Relaxed structures from a DFT study of these cases:
- C in place of one Ru atom in the top plane of the Ru(10-11) surface
- C in place of one Ru atom 0.3 Å below the Ru(10-11) surface
- C in place of one Ru atom 2.3 Å below the Ru(10-11) surface
- C in place of one Ru atom 4.4 Å below the Ru(10-11) surface

They can include metastable forms, forms that only their symmetry keeps from distorting, and reference structures, such as a clean host or a free molecule. Many lattices were held, and may come from another functional. Learned potentials proposed many of the starting structures, and made any amorphous part.

A slab (1 C and 59 Ru atoms), relaxed in rev-vdW-DF2 with the first 20 atoms held:
60
Lattice="8.3445 0 0 -2.6488 7.9129 0 0 0 24.1" pbc="T T F"
Ru 7.756 1.501 5.5
Ru 5.557 3.083 5.5
Ru 3.358 4.666 5.5
Ru 1.16 6.248 5.5
Ru -1.039 7.831 5.5
Ru 4.023 0.952 5.843
Ru 1.825 2.535 5.843
Ru -0.374 4.117 5.843
Ru 5.772 5.7 5.843
Ru 3.573 7.283 5.843
Ru 5.997 1.376 7.556
Ru 3.798 2.958 7.556
Ru 1.6 4.541 7.556
Ru -0.599 6.123 7.556
Ru 5.547 7.706 7.556
Ru 2.264 0.827 7.899
Ru 0.066 2.41 7.899
Ru 6.212 3.992 7.899
Ru 4.013 5.575 7.899
Ru 1.814 7.158 7.899
Ru 4.238 1.251 9.62
Ru 2.038 2.833 9.619
Ru -0.16 4.416 9.628
Ru 5.991 5.999 9.613
Ru 3.787 7.58 9.615
Ru 0.508 0.705 9.96
Ru 6.652 2.286 9.963
Ru 4.452 3.868 9.954
Ru 2.253 5.445 9.956
Ru 0.059 7.031 9.962
Ru 2.477 1.122 11.655
Ru 0.277 2.701 11.657
Ru 6.424 4.294 11.665
Ru 4.225 5.873 11.665
Ru 2.034 7.455 11.669
Ru 7.1 0.576 12.013
Ru 4.88 2.16 12.022
Ru 2.694 3.742 12.025
Ru 0.505 5.318 12.039
Ru -1.707 6.913 12.013
Ru 6.858 2.577 13.738
Ru 4.671 4.168 13.749
Ru 2.48 5.746 13.744
Ru 0.259 7.338 13.744
Ru 0.717 0.983 13.773
Ru 3.132 2.025 14.047
Ru 5.338 0.445 14.088
Ru 0.917 3.594 14.061
Ru -1.279 5.205 14.093
Ru 4.881 6.765 14.063
Ru 7.308 0.888 15.71
Ru 5.064 2.465 15.737
Ru -1.469 7.238 15.708
Ru 2.923 4.055 15.795
Ru 0.734 5.704 15.78
Ru 3.579 0.344 16.043
Ru -0.864 3.46 16.045
Ru 5.339 5.069 16.04
Ru 3.129 6.682 16.013
C 1.048 3.741 16.241

A slab (1 C and 59 Ru atoms), relaxed in rev-vdW-DF2 with the first 20 atoms held:
60
Lattice="8.3445 0 0 -2.6488 7.9129 0 0 0 24.1" pbc="T T F"
Ru 7.756 1.501 5.5
Ru 5.557 3.083 5.5
Ru 3.358 4.666 5.5
Ru 1.16 6.248 5.5
Ru -1.039 7.831 5.5
Ru 4.023 0.952 5.843
Ru 1.825 2.535 5.843
Ru -0.374 4.117 5.843
Ru 5.772 5.7 5.843
Ru 3.573 7.283 5.843
Ru 5.997 1.376 7.556
Ru 3.798 2.958 7.556
Ru 1.6 4.541 7.556
Ru -0.599 6.123 7.556
Ru 5.547 7.706 7.556
Ru 2.264 0.827 7.899
Ru 0.066 2.41 7.899
Ru 6.212 3.992 7.899
Ru 4.013 5.575 7.899
Ru 1.814 7.158 7.899
Ru 4.24 1.252 9.626
Ru 2.042 2.837 9.626
Ru -0.159 4.417 9.617
Ru 5.987 5.994 9.611
Ru 3.786 7.584 9.612
Ru 0.513 0.708 9.961
Ru 6.653 2.289 9.96
Ru 4.45 3.863 9.954
Ru 2.25 5.448 9.956
Ru 0.06 7.035 9.96
Ru 2.484 1.125 11.667
Ru 0.285 2.706 11.667
Ru 6.407 4.286 11.681
Ru 4.231 5.876 11.655
Ru 2.026 7.439 11.678
Ru 7.096 0.581 12.006
Ru 4.898 2.151 12.034
Ru 2.703 3.738 12.021
Ru 0.483 5.322 12.014
Ru -1.697 6.918 12.009
Ru 6.878 2.573 13.748
Ru 4.666 4.196 13.735
Ru 2.48 5.724 13.728
Ru 0.26 7.318 13.744
Ru 0.713 1.008 13.763
Ru 4.873 6.792 14.043
Ru 5.33 0.442 14.076
Ru 3.12 2.051 14.087
Ru 0.942 3.605 14.066
Ru -1.268 5.191 14.073
Ru 7.259 0.865 15.743
Ru 0.728 5.615 15.732
Ru -1.477 7.205 15.735
Ru 5.151 2.557 15.789
Ru 3.616 0.274 16.044
Ru -0.79 3.477 16.032
Ru 5.238 5.167 16.04
Ru 3.169 6.564 15.999
Ru 1.369 1.974 16.055
C 3.29 2.251 16.298

A slab (1 C and 59 Ru atoms), relaxed in rev-vdW-DF2 with the first 20 atoms held:
60
Lattice="8.3445 0 0 -2.6488 7.9129 0 0 0 24.1" pbc="T T F"
Ru 7.756 1.501 5.5
Ru 5.557 3.083 5.5
Ru 3.358 4.666 5.5
Ru 1.16 6.248 5.5
Ru -1.039 7.831 5.5
Ru 4.023 0.952 5.843
Ru 1.825 2.535 5.843
Ru -0.374 4.117 5.843
Ru 5.772 5.7 5.843
Ru 3.573 7.283 5.843
Ru 5.997 1.376 7.556
Ru 3.798 2.958 7.556
Ru 1.6 4.541 7.556
Ru -0.599 6.123 7.556
Ru 5.547 7.706 7.556
Ru 2.264 0.827 7.899
Ru 0.066 2.41 7.899
Ru 6.212 3.992 7.899
Ru 4.013 5.575 7.899
Ru 1.814 7.158 7.899
Ru 4.225 1.252 9.629
Ru 2.044 2.84 9.613
Ru -0.154 4.404 9.629
Ru 5.988 6.002 9.622
Ru 3.791 7.583 9.621
Ru 0.51 0.708 9.965
Ru 6.646 2.29 9.957
Ru 4.451 3.873 9.957
Ru 2.26 5.45 9.956
Ru 0.062 7.03 9.957
Ru 2.472 1.119 11.668
Ru 0.277 2.7 11.668
Ru 6.418 4.288 11.666
Ru 4.24 5.891 11.676
Ru 2.029 7.447 11.666
Ru 7.112 0.572 12.007
Ru 4.898 2.159 11.997
Ru 2.692 3.74 12.006
Ru 0.493 5.33 11.997
Ru -1.715 6.926 12.007
Ru 6.856 2.568 13.747
Ru 4.666 4.147 13.737
Ru 2.451 5.741 13.737
Ru 0.258 7.317 13.747
Ru 3.123 2.015 14.047
Ru 0.919 3.601 14.047
Ru 5.305 0.446 14.054
Ru -1.261 5.173 14.054
Ru 4.915 6.829 14.059
C 0.322 0.447 14.803
Ru 5.095 2.51 15.721
Ru 2.864 3.979 15.71
Ru 0.762 5.628 15.722
Ru 1.287 1.787 15.827
Ru 7.088 0.874 15.896
Ru -1.421 6.999 15.895
Ru 3.558 0.334 16.015
Ru -0.813 3.48 16.015
Ru 5.26 5.028 16.046
Ru 3.098 6.584 16.047

A slab (1 C and 59 Ru atoms), relaxed in rev-vdW-DF2 with the first 20 atoms held:
60
Lattice="8.3445 0 0 -2.6488 7.9129 0 0 0 24.1" pbc="T T F"
Ru 7.756 1.501 5.5
Ru 5.557 3.083 5.5
Ru 3.358 4.666 5.5
Ru 1.16 6.248 5.5
Ru -1.039 7.831 5.5
Ru 4.023 0.952 5.843
Ru 1.825 2.535 5.843
Ru -0.374 4.117 5.843
Ru 5.772 5.7 5.843
Ru 3.573 7.283 5.843
Ru 5.997 1.376 7.556
Ru 3.798 2.958 7.556
Ru 1.6 4.541 7.556
Ru -0.599 6.123 7.556
Ru 5.547 7.706 7.556
Ru 2.264 0.827 7.899
Ru 0.066 2.41 7.899
Ru 6.212 3.992 7.899
Ru 4.013 5.575 7.899
Ru 1.814 7.158 7.899
Ru 4.226 1.249 9.631
Ru 2.045 2.841 9.612
Ru -0.149 4.406 9.632
Ru 5.993 6.007 9.631
Ru 3.789 7.579 9.617
Ru 0.506 0.707 9.961
Ru 6.647 2.289 9.955
Ru 4.456 3.875 9.957
Ru 2.261 5.452 9.958
Ru 0.063 7.026 9.958
Ru 2.484 1.13 11.647
Ru 0.276 2.699 11.658
Ru 6.422 4.294 11.664
Ru 4.237 5.885 11.687
Ru 2.023 7.44 11.677
Ru 7.1 0.568 12.005
Ru 4.905 2.16 11.997
Ru 2.699 3.739 12.001
Ru 0.494 5.33 12.01
Ru -1.723 6.947 12.027
Ru 6.864 2.547 13.731
Ru 4.672 4.145 13.732
Ru 2.481 5.694 13.741
Ru 0.221 7.333 13.754
Ru 3.167 2.02 14.042
Ru 0.93 3.579 14.033
Ru 5.319 0.406 14.068
Ru -1.26 5.131 14.074
Ru 4.97 6.865 14.088
C 0.984 0.112 14.348
Ru 1.229 1.635 15.669
Ru 5.126 2.452 15.728
Ru 2.853 3.937 15.722
Ru 0.789 5.579 15.724
Ru 7.171 0.855 15.8
Ru -1.395 6.94 15.945
Ru 3.577 0.334 16.042
Ru -0.784 3.425 16
Ru 5.269 4.977 16.043
Ru 3.152 6.567 16.024

A slab (1 C and 59 Ru atoms), relaxed in rev-vdW-DF2 with the first 20 atoms held:
60
Lattice="8.3445 0 0 -2.6488 7.9129 0 0 0 24.1" pbc="T T F"
Ru 7.756 1.501 5.5
Ru 5.557 3.083 5.5
Ru 3.358 4.666 5.5
Ru 1.16 6.248 5.5
Ru -1.039 7.831 5.5
Ru 4.023 0.952 5.843
Ru 1.825 2.535 5.843
Ru -0.374 4.117 5.843
Ru 5.772 5.7 5.843
Ru 3.573 7.283 5.843
Ru 5.997 1.376 7.556
Ru 3.798 2.958 7.556
Ru 1.6 4.541 7.556
Ru -0.599 6.123 7.556
Ru 5.547 7.706 7.556
Ru 2.264 0.827 7.899
Ru 0.066 2.41 7.899
Ru 6.212 3.992 7.899
Ru 4.013 5.575 7.899
Ru 1.814 7.158 7.899
Ru 4.237 1.25 9.624
Ru 2.056 2.857 9.605
Ru -0.16 4.415 9.624
Ru 5.986 5.993 9.619
Ru 3.782 7.579 9.619
Ru 0.512 0.711 9.92
Ru 6.629 2.294 9.948
Ru 0.071 7.015 9.948
Ru 4.454 3.873 9.969
Ru 2.259 5.453 9.969
Ru 2.586 1.118 11.656
Ru 0.239 2.808 11.655
Ru 6.426 4.268 11.673
Ru 4.218 5.86 11.691
Ru 2.007 7.448 11.673
C 0.639 0.888 12.042
Ru 2.703 3.754 12.04
Ru 7.009 0.576 12.065
Ru 4.909 2.179 12.064
Ru 0.508 5.347 12.064
Ru -1.678 6.83 12.065
Ru 6.865 2.616 13.811
Ru 4.679 4.174 13.781
Ru 2.473 5.762 13.781
Ru 0.301 7.34 13.811
Ru 0.777 1.079 14.004
Ru 5.363 0.466 14.129
Ru 3.158 2.053 14.122
Ru 0.944 3.646 14.122
Ru -1.26 5.233 14.129
Ru 4.874 6.771 14.143
Ru 7.309 0.934 15.777
Ru 5.081 2.477 15.791
Ru 2.945 4.091 15.791
Ru 0.736 5.605 15.791
Ru -1.434 7.226 15.777
Ru 3.605 0.321 16.089
Ru -0.839 3.52 16.089
Ru 5.339 5.052 16.054
Ru 3.097 6.667 16.054

A slab (1 C and 59 Ru atoms), relaxed in rev-vdW-DF2 with the first 20 atoms held:
60
Lattice="8.3445 0 0 -2.6488 7.9129 0 0 0 24.1" pbc="T T F"
Ru 7.756 1.501 5.5
Ru 5.557 3.083 5.5
Ru 3.358 4.666 5.5
Ru 1.16 6.248 5.5
Ru -1.039 7.831 5.5
Ru 4.023 0.952 5.843
Ru 1.825 2.535 5.843
Ru -0.374 4.117 5.843
Ru 5.772 5.7 5.843
Ru 3.573 7.283 5.843
Ru 5.997 1.376 7.556
Ru 3.798 2.958 7.556
Ru 1.6 4.541 7.556
Ru -0.599 6.123 7.556
Ru 5.547 7.706 7.556
Ru 2.264 0.827 7.899
Ru 0.066 2.41 7.899
Ru 6.212 3.992 7.899
Ru 4.013 5.575 7.899
Ru 1.814 7.158 7.899
Ru 4.25 1.276 9.623
Ru 2.069 2.788 9.594
Ru -0.212 4.43 9.594
Ru 6.006 6.017 9.622
Ru 3.804 7.604 9.632
Ru 0.491 0.697 9.989
Ru 6.652 2.271 9.99
Ru 4.486 3.892 9.963
Ru 2.274 5.479 9.973
Ru 0.068 7.072 9.963
C 1.094 3.839 10.974
Ru 2.505 1.112 11.698
Ru 6.406 4.312 11.699
Ru 4.267 5.89 11.68
Ru 2.032 7.499 11.68
Ru 7.121 0.62 11.996
Ru 4.911 2.188 12.031
Ru -1.684 6.934 12.032
Ru 2.739 3.741 12.063
Ru 0.48 5.368 12.063
Ru 0.735 1.025 13.767
Ru 6.885 2.605 13.767
Ru 4.709 4.193 13.808
Ru 2.484 5.769 13.786
Ru 0.283 7.379 13.808
Ru 5.344 0.461 14.097
Ru 3.13 2.053 14.092
Ru 0.956 3.645 14.115
Ru -1.245 5.202 14.093
Ru 4.887 6.795 14.097
Ru 7.337 0.918 15.747
Ru 5.167 2.51 15.741
Ru -1.458 7.279 15.742
Ru 2.945 4.09 15.772
Ru 0.745 5.672 15.771
Ru 3.599 0.364 16.062
Ru 1.381 1.929 16.056
Ru -0.807 3.505 16.056
Ru 5.349 5.11 16.063
Ru 3.139 6.678 16.058

A slab (1 C and 59 Ru atoms), relaxed in rev-vdW-DF2 with the first 20 atoms held:
60
Lattice="8.3445 0 0 -2.6488 7.9129 0 0 0 24.1" pbc="T T F"
Ru 7.756 1.501 5.5
Ru 5.557 3.083 5.5
Ru 3.358 4.666 5.5
Ru 1.16 6.248 5.5
Ru -1.039 7.831 5.5
Ru 4.023 0.952 5.843
Ru 1.825 2.535 5.843
Ru -0.374 4.117 5.843
Ru 5.772 5.7 5.843
Ru 3.573 7.283 5.843
Ru 5.997 1.376 7.556
Ru 3.798 2.958 7.556
Ru 1.6 4.541 7.556
Ru -0.599 6.123 7.556
Ru 5.547 7.706 7.556
Ru 2.264 0.827 7.899
Ru 0.066 2.41 7.899
Ru 6.212 3.992 7.899
Ru 4.013 5.575 7.899
Ru 1.814 7.158 7.899
Ru 4.245 1.252 9.623
Ru 2.055 2.868 9.59
Ru -0.157 4.406 9.618
Ru 5.987 6.003 9.612
Ru 3.782 7.587 9.619
Ru 0.506 0.736 9.92
Ru 0.071 7.026 9.947
Ru 6.652 2.287 9.966
Ru 4.472 3.881 9.963
Ru 2.248 5.45 9.966
Ru 2.559 1.156 11.64
Ru 6.434 4.287 11.666
Ru 4.232 5.842 11.673
Ru 1.988 7.432 11.668
C 0.595 1.142 11.867
Ru 7.042 0.59 12.027
Ru 4.926 2.171 12.022
Ru 2.67 3.762 12.019
Ru 0.499 5.289 12.03
Ru -1.684 6.918 12.036
Ru 2.451 5.739 13.749
Ru 6.846 2.6 13.791
Ru 4.661 4.161 13.763
Ru 0.287 7.311 13.784
Ru 0.684 1.01 13.856
Ru 5.332 0.436 14.084
Ru 3.124 2.038 14.093
Ru 0.934 3.64 14.078
Ru -1.273 5.193 14.076
Ru 4.858 6.755 14.117
Ru 5.127 2.482 15.735
Ru 7.313 0.896 15.769
Ru 2.921 4.066 15.755
Ru 0.723 5.635 15.757
Ru -1.47 7.227 15.764
Ru 3.567 0.325 16.044
Ru 5.318 5.064 16.042
Ru 3.101 6.646 16.041
Ru 1.377 1.925 16.071
Ru -0.824 3.49 16.06
